Relaxed crystal structures

RuTeS (Pbca), relaxed in r2SCAN+rVV10:
{"group": "Pbca", "cell": {"a": 6.04, "b": 6.146, "c": 12.067}, "sites": [["Ru", "8c", 0.0127, 0.1734, 0.3813], ["Te", "8c", 0.1191, 0.0598, 0.178], ["S", "8c", 0.3754, 0.3122, 0.434]]}

RuTeS (Pmn21), relaxed in r2SCAN+rVV10:
{"group": "Pmn2_1", "cell": {"a": 3.823, "b": 4.93, "c": 6.059}, "sites": [["Ru", "2a", 0, 0.7284, 0], ["Te", "2a", 0, 0.9599, 0.3779], ["S", "2a", 0, 0.5442, 0.6307]]}

Ru2TeS3 (R3), relaxed in r2SCAN+rVV10:
{"group": "R3", "cell": {"a": 8.267, "c": 20.225}, "sites": [["Ru", "3a", 0, 0, 0.011], ["Ru", "3a", 0, 0, 0.5003], ["Ru", "9b", 0.824, 0.6575, 0.1624], ["Ru", "9b", 0.1557, 0.329, 0.339], ["Te", "3a", 0, 0, 0.192], ["Te", "9b", 0.6552, 0.0775, 0.2718], ["S", "3a", 0, 0, 0.3161], ["S", "9b", 0.3365, 0.917, 0.2297], ["S", "3a", 0, 0, 0.6945], ["S", "3a", 0, 0, 0.8025], ["S", "9b", 0.3278, 0.4139, 0.1043], ["S", "9b", 0.0207, 0.261, 0.0675]]}

Ru2TeS3 (P21), relaxed in r2SCAN+rVV10:
{"group": "P2_1", "cell": {"a": 5.84, "b": 5.849, "c": 5.858, "beta": 91.94}, "sites": [["Ru", "2a", 0.0132, 0.005, 0.7462], ["Ru", "2a", 0.5001, 0.4877, 0.7317], ["Te", "2a", 0.3773, 0.3775, 0.1279], ["S", "2a", 0.6196, 0.6159, 0.375], ["S", "2a", 0.8849, 0.1135, 0.3684], ["S", "2a", 0.1145, 0.8827, 0.145]]}

RuTeS (Pca21), relaxed in r2SCAN+rVV10:
{"group": "Pca2_1", "cell": {"a": 6.043, "b": 6.024, "c": 6.054}, "sites": [["Ru", "4a", 0.9889, 0.2671, 0.006], ["Te", "4a", 0.6193, 0.8633, 0.6227], ["S", "4a", 0.38, 0.6244, 0.383]]}

RuTeS (P21/c), relaxed in r2SCAN+rVV10:
{"group": "P2_1/c", "cell": {"a": 6.238, "b": 6.045, "c": 6.247, "beta": 104.99}, "sites": [["Ru", "4e", 0.2688, 0.0146, 0.2583], ["Te", "4e", 0.1524, 0.6253, 0.3524], ["S", "4e", 0.3611, 0.3746, 0.1439]]}

InIr3Te2S3 (P212121), relaxed in r2SCAN+rVV10:
{"group": "P2_12_12_1", "cell": {"a": 6.041, "b": 6.052, "c": 18.28}, "sites": [["Ir", "4a", 0.0295, 0.0117, 0.0081], ["Ir", "4a", 0.0114, 0.0013, 0.3362], ["Ir", "4a", 0.0044, 0.0413, 0.67], ["In", "4a", 0.3849, 0.3591, 0.124], ["Te", "4a", 0.3657, 0.3745, 0.4593], ["Te", "4a", 0.3815, 0.3947, 0.7936], ["S", "4a", 0.6143, 0.5941, 0.2126], ["S", "4a", 0.6111, 0.6216, 0.5415], ["S", "4a", 0.6345, 0.6451, 0.8677]]}

InRh3Te2S3 (P212121), relaxed in r2SCAN+rVV10:
{"group": "P2_12_12_1", "cell": {"a": 6.043, "b": 6.052, "c": 18.277}, "sites": [["Rh", "4a", 0.0252, 0.0107, 0.0073], ["Rh", "4a", 0.012, 0.0011, 0.3359], ["Rh", "4a", 0.0045, 0.0385, 0.6698], ["In", "4a", 0.3859, 0.3635, 0.1257], ["Te", "4a", 0.3706, 0.3769, 0.4603], ["Te", "4a", 0.3824, 0.3953, 0.7937], ["S", "4a", 0.6155, 0.5991, 0.2137], ["S", "4a", 0.613, 0.62, 0.5408], ["S", "4a", 0.6317, 0.6423, 0.8675]]}

Ir2TeS3 (Pnma), relaxed in r2SCAN+rVV10:
{"group": "Pnma", "cell": {"a": 20.898, "b": 3.696, "c": 5.879}, "sites": [["Ir", "4c", 0.0726, 0.25, 0.5587], ["Ir", "4c", 0.3017, 0.25, 0.4964], ["Te", "4c", 0.3621, 0.25, 0.883], ["S", "4c", 0.1282, 0.25, 0.9056], ["S", "4c", 0.2605, 0.25, 0.1254], ["S", "4c", 0.4896, 0.25, 0.221]]}

RuTeS (Pbca), relaxed in r2SCAN:
{"group": "Pbca", "cell": {"a": 6.06, "b": 6.166, "c": 12.109}, "sites": [["Ru", "8c", 0.0123, 0.1732, 0.3812], ["Te", "8c", 0.119, 0.0598, 0.1779], ["S", "8c", 0.3758, 0.3122, 0.4341]]}

InRh3Te2S3 (Pca21), relaxed in r2SCAN+rVV10:
{"group": "Pca2_1", "cell": {"a": 18.278, "b": 6.04, "c": 6.054}, "sites": [["Rh", "4a", 0.3306, 0.2547, 0.0142], ["Rh", "4a", 0.6658, 0.2908, 0.006], ["Rh", "4a", 0.9927, 0.2686, 0.0056], ["Te", "4a", 0.2065, 0.8502, 0.6209], ["Te", "4a", 0.54, 0.8666, 0.6277], ["In", "4a", 0.8731, 0.8793, 0.621], ["S", "4a", 0.131, 0.6019, 0.3754], ["S", "4a", 0.4585, 0.6227, 0.3882], ["S", "4a", 0.7877, 0.65, 0.3857]]}
